Relaxed point defects in ReO2F3 (Cmce)

Each is one defect in a periodic cell, named by the atoms that it adds and removes. Nearby atoms may have rearranged, and its site needn't be the most stable one. Unless it was free, the lattice is the bulk crystal's, which may come from another functional.

Os in place of one Re atom (F48O32OsRe15, charge -1, atomic moments summing to 1.9 μB), loosely relaxed in r2SCAN+rVV10:
96
Lattice="0 -9.8097 0 -11.0273 0 0 0 0 -13.3322" pbc="T T T"
Re -2.537 -0.002 -13.324
F -5.506 -6.918 -12.407
F -2.541 -6.438 -12.371
F -0.015 -2.014 -12.409
F -2.959 -1.535 -12.357
F -8.505 -6.415 -12.346
F -8.201 -1.602 -12.31
O -9.479 -9.098 -12.195
F -6.768 -9.133 -12.25
F -4.197 -9.126 -12.245
O -1.5 -9.124 -12.186
F -9.747 -4.211 -12.25
O -7.031 -4.21 -12.211
O -4.005 -4.223 -12.207
F -1.309 -4.218 -12.238
Re -5.528 -8.108 -10.962
Re -11.017 -3.173 -10.956
F -11.023 -4.856 -10.155
F -5.501 -9.781 -10.141
O -6.841 -7.447 -10.14
O -4.208 -7.441 -10.146
O -9.708 -2.517 -10.127
O -1.31 -2.518 -10.136
F -11.01 -9.772 -9.857
O -9.697 -7.43 -9.865
O -1.309 -7.435 -9.876
F -5.519 -4.866 -9.858
O -6.834 -2.522 -9.874
O -4.198 -2.53 -9.879
Re -11.018 -8.096 -9.061
Re -5.518 -3.186 -9.064
F -9.726 -9.123 -7.754
O -7.022 -9.129 -7.791
O -3.996 -9.128 -7.801
F -1.291 -9.126 -7.761
O -9.516 -4.219 -7.797
F -6.814 -4.212 -7.763
F -4.225 -4.216 -7.761
O -1.523 -4.223 -7.799
F -11.024 -6.923 -7.6
F -8.053 -6.438 -7.635
F -2.984 -6.442 -7.633
F -5.514 -2.013 -7.606
F -8.487 -1.536 -7.635
F -2.534 -1.54 -7.639
Re -8.466 -4.903 -6.668
Re -2.572 -4.905 -6.668
Re -8.076 -0.003 -6.665
Re -2.946 -0.003 -6.673
F -8.491 -8.279 -5.699
F -2.538 -8.281 -5.698
F -5.515 -7.795 -5.725
F -8.052 -3.368 -5.7
F -2.983 -3.368 -5.7
F -0.009 -2.888 -5.74
F -6.813 -5.593 -5.579
F -4.224 -5.591 -5.572
F -9.729 -0.693 -5.577
F -1.297 -0.691 -5.576
O -9.517 -5.585 -5.539
O -1.52 -5.586 -5.538
O -7.025 -0.686 -5.537
O -4.001 -0.689 -5.549
Re -5.522 -6.617 -4.271
Re -11.026 -1.721 -4.275
O -6.841 -7.279 -3.461
O -4.204 -7.272 -3.451
F -5.53 -4.935 -3.481
O -9.707 -2.394 -3.477
O -1.316 -2.381 -3.457
F -11.023 -0.045 -3.481
O -9.718 -7.296 -3.217
O -1.319 -7.281 -3.201
F -11.017 -4.95 -3.18
O -6.855 -2.352 -3.175
O -4.22 -2.385 -3.196
F -5.483 -0.033 -3.189
Re -11.02 -6.635 -2.383
Re -5.525 -1.705 -2.367
O -9.422 -0.734 -1.199
F -9.741 -5.605 -1.091
O -7.024 -5.596 -1.12
O -4.001 -5.582 -1.134
F -1.306 -5.587 -1.097
F -6.727 -0.667 -1.056
F -4.165 -0.704 -1.099
O -1.469 -0.679 -1.107
F -2.956 -8.282 -0.964
F -8.188 -8.21 -1.037
F -8.507 -3.396 -0.99
F -2.537 -3.368 -0.966
F -0.019 -7.796 -0.931
F -5.498 -2.902 -0.926
Re -8.079 -4.905 -0.002
Re -2.951 -4.903 -0.002
Os -8.424 -0.002 -0.011

Os in place of one Re atom (F48O32OsRe15, charge +1), loosely relaxed in r2SCAN+rVV10:
96
Lattice="0 -9.8097 0 -11.0273 0 0 0 0 -13.3322" pbc="T T T"
Os -8.459 -9.784 -13.26
F -8.14 -6.385 -12.499
F -6.767 -9.252 -12.377
O -1.39 -9.288 -12.368
F -5.478 -6.979 -12.419
F -2.501 -6.532 -12.384
F -1.199 -4.348 -12.351
O -7.051 -3.942 -12.356
F -10.967 -2.162 -12.404
F -3.092 -1.551 -12.423
O -9.331 -8.791 -12.221
O -3.9 -4.287 -12.167
F -4.089 -9.035 -12.082
F -8.343 -1.385 -12.087
F -9.668 -4.386 -11.955
Re -5.481 -8.05 -10.902
Re -0.123 -3.279 -10.904
O -6.957 -7.543 -10.269
O -1.514 -2.568 -10.279
F -5.488 -9.74 -10.156
F -0.255 -4.919 -10.058
O -4.36 -7.243 -9.956
O -9.927 -2.586 -9.98
O -4.423 -2.476 -10.03
F -10.787 -9.779 -9.905
O -9.852 -7.275 -9.942
F -5.725 -4.831 -9.947
O -1.419 -7.693 -9.827
O -7.028 -2.518 -9.692
Re -11.01 -8.127 -9.059
Re -5.61 -3.191 -9.073
O -3.779 -9.047 -7.973
F -4.12 -4.25 -8.045
O -9.377 -4.297 -7.875
F -9.536 -8.971 -7.842
F -1.075 -9.33 -7.73
F -2.766 -6.371 -7.733
O -1.449 -4.055 -7.692
O -6.872 -9.244 -7.628
F -0.067 -6.966 -7.61
F -7.926 -6.502 -7.583
F -6.677 -4.294 -7.646
F -5.443 -2.079 -7.587
F -2.555 -1.565 -7.631
F -8.569 -1.502 -7.561
Re -2.894 -9.783 -6.743
Re -8.417 -4.966 -6.662
Re -2.588 -4.828 -6.718
Re -8.068 -0.005 -6.586
F -4.315 -5.689 -5.878
F -2.382 -8.261 -5.815
F -3.268 -3.357 -5.808
F -10.931 -2.838 -5.777
F -8.047 -3.422 -5.698
O -4.097 -0.497 -5.683
F -8.438 -8.259 -5.646
F -5.574 -7.862 -5.574
O -9.558 -5.622 -5.609
F -9.876 -0.519 -5.62
O -1.645 -5.427 -5.454
F -1.43 -0.793 -5.476
F -6.864 -5.655 -5.417
O -7.175 -0.775 -5.38
Re -5.349 -6.548 -4.272
Re -10.988 -1.71 -4.299
F -5.197 -4.796 -3.664
O -3.917 -7.144 -3.613
O -9.577 -2.236 -3.536
O -1.054 -7.281 -3.427
O -1.167 -2.518 -3.445
F -0.075 -0.059 -3.438
O -4.113 -2.079 -3.298
O -6.506 -7.095 -3.175
O -6.712 -2.537 -3.174
O -9.474 -7.174 -3.1
F -10.878 -4.893 -3.075
F -5.863 -0.008 -2.973
Re -10.913 -6.622 -2.417
Re -5.472 -1.718 -2.385
O -7.217 -5.123 -1.366
O -1.757 -0.788 -1.287
F -1.372 -5.776 -1.208
F -7.948 -8.466 -1.105
O -4.068 -5.648 -1.077
F -3.04 -8.295 -0.953
F -10.99 -7.908 -1.044
F -2.507 -3.486 -1.001
F -5.295 -2.916 -0.979
F -4.468 -0.566 -0.981
F -9.827 -5.648 -0.876
F -7.123 -1.05 -0.922
O -9.676 -0.608 -0.901
F -8.965 -3.225 -0.771
Re -2.931 -5.001 -0.014
Re -8.159 -4.73 -0.024
Re -2.616 -0.041 -0.047

Os in place of one Re atom (F48O32OsRe15, charge +1), loosely relaxed in HSE06:
96
Lattice="0 -9.8097 0 -11.0273 0 0 0 0 -13.3322" pbc="T T T"
Os -8.434 -9.782 -13.265
F -8.169 -6.369 -12.492
O -1.421 -9.288 -12.386
F -6.76 -9.249 -12.383
F -5.478 -6.991 -12.419
F -2.472 -6.516 -12.382
O -7.079 -3.945 -12.375
F -10.965 -2.167 -12.398
F -3.123 -1.533 -12.421
F -1.196 -4.339 -12.347
O -9.305 -8.792 -12.244
O -3.877 -4.289 -12.188
F -4.098 -9.029 -12.087
F -8.306 -1.369 -12.091
F -9.674 -4.378 -11.955
Re -5.479 -8.052 -10.907
Re -0.122 -3.277 -10.907
O -6.939 -7.549 -10.273
O -1.496 -2.568 -10.283
F -5.478 -9.735 -10.167
F -0.255 -4.912 -10.066
O -4.37 -7.251 -9.967
F -5.727 -4.825 -9.951
O -9.941 -2.592 -9.984
O -4.433 -2.482 -10.034
F -10.78 -9.769 -9.905
O -9.861 -7.283 -9.945
O -1.402 -7.69 -9.829
O -7.012 -2.52 -9.7
Re -11.008 -8.124 -9.068
Re -5.61 -3.19 -9.086
F -4.13 -4.242 -8.054
O -3.753 -9.043 -7.951
F -9.545 -8.962 -7.845
O -9.349 -4.302 -7.85
F -1.07 -9.317 -7.741
F -2.8 -6.352 -7.742
F -6.669 -4.286 -7.656
O -1.484 -4.059 -7.673
O -6.902 -9.247 -7.609
F -0.067 -6.973 -7.622
F -7.889 -6.489 -7.584
F -5.443 -2.086 -7.606
F -8.596 -1.482 -7.565
F -2.521 -1.547 -7.637
Re -2.87 -9.782 -6.742
Re -8.388 -4.97 -6.659
Re -2.617 -4.828 -6.718
Re -8.092 -0.005 -6.583
F -4.325 -5.702 -5.865
F -2.349 -8.28 -5.806
F -3.303 -3.377 -5.804
F -10.929 -2.828 -5.761
F -8.012 -3.444 -5.688
O -4.065 -0.496 -5.699
F -8.471 -8.277 -5.636
F -5.575 -7.861 -5.554
O -9.525 -5.623 -5.623
F -9.884 -0.527 -5.609
O -1.674 -5.428 -5.475
F -1.42 -0.799 -5.471
F -6.855 -5.667 -5.404
O -7.2 -0.775 -5.4
Re -5.35 -6.555 -4.258
Re -10.99 -1.707 -4.289
F -5.198 -4.812 -3.654
O -3.931 -7.145 -3.605
O -9.594 -2.229 -3.531
O -1.046 -7.274 -3.416
O -1.155 -2.51 -3.442
F -0.074 -0.064 -3.434
O -4.131 -2.077 -3.295
O -6.495 -7.098 -3.17
O -6.7 -2.525 -3.17
O -9.496 -7.164 -3.094
F -10.886 -4.897 -3.066
F -5.862 -0.012 -2.967
Re -10.919 -6.618 -2.412
Re -5.474 -1.714 -2.385
O -7.239 -5.13 -1.349
O -1.783 -0.789 -1.268
F -1.366 -5.778 -1.206
F -7.919 -8.483 -1.112
O -4.04 -5.65 -1.061
F -3.069 -8.311 -0.96
F -10.997 -7.897 -1.049
F -2.481 -3.503 -1.009
F -5.294 -2.904 -0.985
F -4.474 -0.569 -0.989
F -9.834 -5.655 -0.877
F -7.118 -1.052 -0.922
O -9.648 -0.603 -0.888
F -8.992 -3.244 -0.782
Re -2.911 -5.001 -0.015
Re -8.179 -4.729 -0.026
Re -2.639 -0.041 -0.049

Os in place of one Re atom (F48O32OsRe15, atomic moments summing to 0.9 μB), loosely relaxed in HSE06:
96
Lattice="0 -9.8097 0 -11.0273 0 0 0 0 -13.3322" pbc="T T T"
Re -2.56 -0.004 -13.327
F -5.51 -6.953 -12.411
F -2.505 -6.416 -12.366
F -0.009 -2.024 -12.408
F -3.003 -1.513 -12.359
F -6.79 -9.138 -12.266
F -8.529 -6.403 -12.341
F -8.176 -1.569 -12.325
O -9.399 -9.095 -12.202
F -4.212 -9.116 -12.243
O -1.529 -9.127 -12.206
F -9.745 -4.197 -12.249
O -7.059 -4.208 -12.232
O -3.979 -4.223 -12.228
F -1.3 -4.201 -12.237
Re -5.5 -8.099 -10.952
Re -11.025 -3.175 -10.951
F -5.5 -9.777 -10.179
F -11.025 -4.851 -10.17
O -6.815 -7.458 -10.15
O -4.212 -7.43 -10.13
O -9.728 -2.52 -10.132
O -1.3 -2.517 -10.139
O -9.722 -7.422 -9.861
O -1.296 -7.429 -9.868
O -6.816 -2.519 -9.876
O -4.215 -2.531 -9.877
F -11.017 -9.758 -9.841
F -5.527 -4.859 -9.843
Re -11.023 -8.085 -9.053
Re -5.519 -3.182 -9.063
F -9.733 -9.109 -7.761
O -7.05 -9.133 -7.773
O -3.972 -9.133 -7.782
F -1.29 -9.113 -7.768
O -9.489 -4.223 -7.774
F -6.81 -4.198 -7.767
F -4.232 -4.204 -7.766
O -1.553 -4.227 -7.781
F -0.002 -6.937 -7.595
F -8.01 -6.415 -7.636
F -3.03 -6.419 -7.63
F -5.515 -2.025 -7.611
F -8.528 -1.513 -7.635
F -2.494 -1.515 -7.639
Re -8.442 -4.903 -6.665
Re -2.596 -4.903 -6.667
Re -8.097 -0.003 -6.664
Re -2.927 -0.003 -6.67
F -8.531 -8.301 -5.694
F -2.497 -8.301 -5.7
F -5.513 -7.782 -5.717
F -8.007 -3.392 -5.694
F -3.027 -3.388 -5.701
F -0.012 -2.876 -5.744
O -9.488 -5.582 -5.555
F -6.806 -5.607 -5.569
F -4.229 -5.601 -5.561
O -1.548 -5.579 -5.557
F -9.736 -0.708 -5.57
O -7.052 -0.682 -5.552
O -3.976 -0.683 -5.563
F -1.294 -0.701 -5.566
Re -5.52 -6.621 -4.267
Re -0.002 -1.732 -4.283
O -6.821 -7.281 -3.457
F -5.529 -4.943 -3.491
O -9.73 -2.403 -3.48
O -1.303 -2.385 -3.466
F -11.018 -0.061 -3.491
O -4.22 -7.272 -3.448
O -9.739 -7.293 -3.212
O -1.31 -7.281 -3.199
F -11.024 -4.955 -3.168
O -4.23 -2.399 -3.222
O -6.832 -2.343 -3.168
F -5.492 -0.038 -3.154
Re -0.003 -6.632 -2.389
Re -5.499 -1.717 -2.383
O -9.351 -0.736 -1.185
F -9.739 -5.617 -1.094
O -7.051 -5.597 -1.101
O -3.973 -5.58 -1.118
F -1.295 -5.6 -1.097
F -4.178 -0.718 -1.112
O -1.498 -0.68 -1.092
F -2.999 -8.308 -0.968
F -8.167 -8.245 -1.022
F -8.531 -3.409 -0.997
F -2.501 -3.386 -0.974
F -6.75 -0.664 -1.045
F -0.015 -7.785 -0.934
F -5.503 -2.866 -0.926
Re -8.102 -4.905 -0.002
Re -2.929 -4.901 -0.004
Os -8.392 -0.004 -0.012

Os in place of one Re atom (F48O32OsRe15, charge -1, atomic moments summing to 1.8 μB), loosely relaxed in HSE06:
96
Lattice="0 -9.8097 0 -11.0273 0 0 0 0 -13.3322" pbc="T T T"
Re -8.093 -4.909 -13.328
Re -2.925 -4.903 -13.33
Re -2.545 -0.002 -13.322
F -5.504 -6.916 -12.393
F -2.501 -6.421 -12.361
F -0.023 -2.028 -12.403
F -8.54 -6.388 -12.324
F -8.189 -1.608 -12.277
F -2.971 -1.517 -12.347
O -9.501 -9.113 -12.19
F -6.725 -9.121 -12.236
F -4.183 -9.115 -12.235
O -1.516 -9.123 -12.2
F -9.756 -4.202 -12.239
O -7.056 -4.21 -12.223
O -3.972 -4.225 -12.218
F -1.302 -4.216 -12.222
Re -5.537 -8.107 -10.963
Re -11.003 -3.166 -10.953
O -4.219 -7.455 -10.162
F -11.007 -4.847 -10.16
F -5.5 -9.77 -10.135
O -6.83 -7.444 -10.139
O -9.715 -2.514 -10.121
O -1.288 -2.527 -10.138
O -9.712 -7.433 -9.895
O -1.287 -7.43 -9.907
F -5.525 -4.859 -9.853
O -6.822 -2.52 -9.889
O -4.216 -2.527 -9.897
F -0.001 -9.777 -9.841
Re -11.017 -8.094 -9.095
Re -5.52 -3.179 -9.085
F -9.734 -9.109 -7.774
O -7.057 -9.125 -7.777
O -3.966 -9.122 -7.782
F -1.292 -9.102 -7.774
O -9.497 -4.217 -7.78
F -6.817 -4.197 -7.776
F -4.222 -4.201 -7.775
O -1.54 -4.222 -7.783
F -8.023 -6.414 -7.652
F -2.493 -1.512 -7.654
F -11.022 -6.934 -7.64
F -3.014 -6.417 -7.648
F -5.515 -2.02 -7.631
F -8.531 -1.514 -7.646
Re -8.451 -4.905 -6.674
Re -2.585 -4.906 -6.674
Re -8.103 -0.002 -6.67
Re -2.922 -0.001 -6.675
F -8.533 -8.298 -5.7
F -2.496 -8.3 -5.695
F -5.515 -7.788 -5.71
F -8.021 -3.395 -5.698
F -3.011 -3.393 -5.702
F -0.006 -2.878 -5.708
O -9.496 -5.591 -5.567
F -6.814 -5.611 -5.578
F -4.219 -5.609 -5.568
O -1.536 -5.59 -5.568
F -9.736 -0.706 -5.571
O -7.058 -0.689 -5.564
O -3.971 -0.69 -5.573
F -1.296 -0.708 -5.571
Re -5.525 -6.626 -4.257
Re -11.024 -1.722 -4.248
O -6.831 -7.282 -3.455
F -5.534 -4.946 -3.49
O -9.721 -2.388 -3.451
F -0.004 -0.041 -3.495
O -4.226 -7.276 -3.435
O -1.295 -2.38 -3.434
O -9.727 -7.302 -3.217
O -1.301 -7.273 -3.192
F -11.006 -4.965 -3.171
O -4.239 -2.367 -3.183
O -6.851 -2.346 -3.172
F -5.494 -0.04 -3.192
Re -11.009 -6.646 -2.378
Re -5.539 -1.702 -2.362
O -9.454 -0.72 -1.176
F -8.182 -8.204 -1.051
F -9.748 -5.622 -1.09
O -7.045 -5.603 -1.095
O -3.968 -5.582 -1.112
F -1.297 -5.59 -1.098
F -6.684 -0.674 -1.059
F -4.15 -0.715 -1.107
O -1.482 -0.676 -1.088
F -2.97 -8.3 -0.97
F -8.543 -3.432 -0.999
F -2.497 -3.384 -0.962
F -0.031 -7.786 -0.928
F -5.502 -2.898 -0.934
Os -8.431 -0.003 -0.002

One Re vacancy (F48O32Re15, net moment 1 μB), relaxed in r2SCAN+rVV10:
95
Lattice="0 -9.8097 0 -11.0273 0 0 -11.0273 -9.8097 -13.3322" pbc="T T T"
Re -13.62 -19.51 -13.255
Re -14.076 -14.701 -13.229
F -19.545 -16.133 -13.029
F -17.573 -18.774 -12.695
O -18.003 -14.022 -12.586
O -20.315 -18.888 -12.542
F -12.234 -14.217 -12.356
F -13.652 -16.25 -12.335
F -11.116 -11.987 -12.33
F -13.991 -11.256 -12.345
O -12.35 -9.118 -12.339
F -16.592 -16.589 -12.192
F -15.096 -9.071 -12.113
F -20.65 -14.074 -12.042
O -14.908 -13.933 -11.997
F -20.109 -10.206 -11.435
Re -16.981 -8.202 -11.053
Re -11.145 -13.143 -10.901
F -17.094 -9.963 -10.487
O -18.389 -17.408 -10.377
O -10.239 -7.754 -10.347
F -11.086 -14.832 -10.164
O -12.572 -12.641 -10.186
O -9.974 -12.397 -9.971
O -15.774 -7.781 -9.955
O -17.857 -12.77 -9.776
O -15.316 -12.132 -9.815
F -16.054 -14.706 -9.572
F -11.456 -10.025 -9.614
O -12.729 -7.709 -9.565
Re -11.225 -8.275 -9.101
Re -16.429 -13.022 -8.941
F -9.586 -9.161 -8.136
O -9.129 -14.102 -7.964
O -14.677 -9.521 -7.851
F -10.822 -6.965 -7.864
F -8.301 -11.304 -7.803
O -6.925 -9.038 -7.762
F -14.174 -6.261 -7.746
O -12.29 -14.206 -7.557
F -14.914 -13.622 -7.59
F -16.664 -11.796 -7.579
F -6.445 -14.177 -7.52
F -7.742 -6.49 -7.496
F -12.958 -11.481 -7.436
F -12.075 -9.094 -7.331
Re -8.084 -9.777 -6.806
Re -8.278 -4.938 -6.677
Re -13.759 -10.074 -6.565
Re -13.507 -5.008 -6.581
F -9.81 -10.605 -5.943
F -8.746 -8.311 -5.91
F -7.942 -13.186 -5.761
O -14.885 -10.918 -5.65
F -15.327 -5.515 -5.659
O -9.49 -5.543 -5.691
O -12.676 -6.042 -5.562
O -7.176 -10.385 -5.534
F -13.731 -8.551 -5.538
F -5.518 -7.742 -5.504
F -13.682 -13.417 -5.393
F -10.899 -12.78 -5.436
F -6.864 -5.608 -5.258
F -12.282 -10.622 -5.17
Re -10.61 -11.449 -4.189
Re -5.351 -6.512 -4.136
O -5.846 -12.124 -3.948
O -9.088 -11.922 -3.664
F -10.495 -9.688 -3.688
O -3.9 -7.051 -3.499
F -5.28 -4.804 -3.451
F -5.218 -9.63 -3.355
F -11.357 -5.063 -3.344
O -6.485 -7.159 -3.09
O -12.104 -7.604 -3.019
O -11.613 -2.24 -2.996
O -3.629 -11.699 -2.911
O -9.563 -6.986 -2.855
Re -5.377 -11.286 -2.577
Re -11.065 -6.528 -2.27
F -6.968 -10.625 -1.918
O -7.538 -4.906 -1.726
F -5.619 -2.837 -1.368
F -1.656 -5.661 -1.266
O -1.831 -10.426 -1.236
F -10.141 -5.001 -1.139
F -4.465 -10.423 -1.023
F -10.229 -10.153 -0.998
F -3.094 -8.205 -0.875
O -4.279 -5.467 -0.879
F -2.62 -3.388 -0.873
F -10.964 -7.357 -0.626
F -8.821 -2.873 -0.644
O -8.97 -9.483 -0.274
Re -8.269 -4.582 -0.252
